Relaxed crystal structures

CaGa2Se4 (Fddd), relaxed in HSE06:
{"group": "Fddd", "origin": 2, "cell": {"a": 12.74, "b": 21.146, "c": 21.279}, "sites": [["Ca", "8a", 0.125, 0.125, 0.125], ["Ca", "8b", 0.125, 0.125, 0.625], ["Ca", "16g", 0.125, 0.125, 0.3729], ["Ga", "32h", 0.085, 0.3042, 0.2497], ["Ga", "32h", 0.1236, 0.2615, 0.7507], ["Se", "32h", 0.0021, 0.0935, 0.2486], ["Se", "32h", 0.0165, 0.0828, 0.7514], ["Se", "32h", -0.0018, 0.2502, 0.1633], ["Se", "32h", 0.0017, 0.2501, 0.6639]]}

SrTb2Se4 (Pnma), relaxed in HSE06:
{"group": "Pnma", "cell": {"a": 12.603, "b": 4.155, "c": 14.994}, "sites": [["Sr", "4c", 0.2409, 0.25, 0.1645], ["Tb", "4c", 0.0643, 0.25, 0.3893], ["Tb", "4c", 0.0828, 0.25, 0.9013], ["Se", "4c", 0.0892, 0.25, 0.578], ["Se", "4c", 0.2943, 0.25, 0.8257], ["Se", "4c", 0.3697, 0.25, 0.5299], ["Se", "4c", 0.4736, 0.25, 0.2842]]}

CaTm2Se4 (P2/m), relaxed in HSE06:
{"group": "P2/m", "cell": {"a": 6.932, "b": 4.077, "c": 7.19, "beta": 107.63}, "sites": [["Ca", "1a", 0, 0, 0], ["Tm", "1f", 0, 0.5, 0.5], ["Tm", "1g", 0.5, 0, 0.5], ["Se", "2m", 0.2394, 0, 0.7277], ["Se", "2n", 0.2603, 0.5, 0.2626]]}

CaTm2Se4 (Pnma), relaxed in HSE06:
{"group": "Pnma", "cell": {"a": 13.374, "b": 4.006, "c": 13.622}, "sites": [["Ca", "4c", 0.1306, 0.75, 0.4156], ["Tm", "4c", 0.1066, 0.25, 0.0806], ["Tm", "4c", 0.3514, 0.75, 0.2003], ["Se", "4c", 0.0344, 0.25, 0.8806], ["Se", "4c", 0.2154, 0.25, 0.2604], ["Se", "4c", 0.242, 0.75, 0.0238], ["Se", "4c", 0.4687, 0.25, 0.1167]]}

CdSc2Se4 (Fd-3m), relaxed in HSE06:
{"group": "Fd-3m", "origin": 2, "cell": {"a": 11.279}, "sites": [["Cd", "8a", 0.125, 0.125, 0.125], ["Sc", "16d", 0.5, 0.5, 0.5], ["Se", "32e", 0.2601, 0.2601, 0.2601]]}
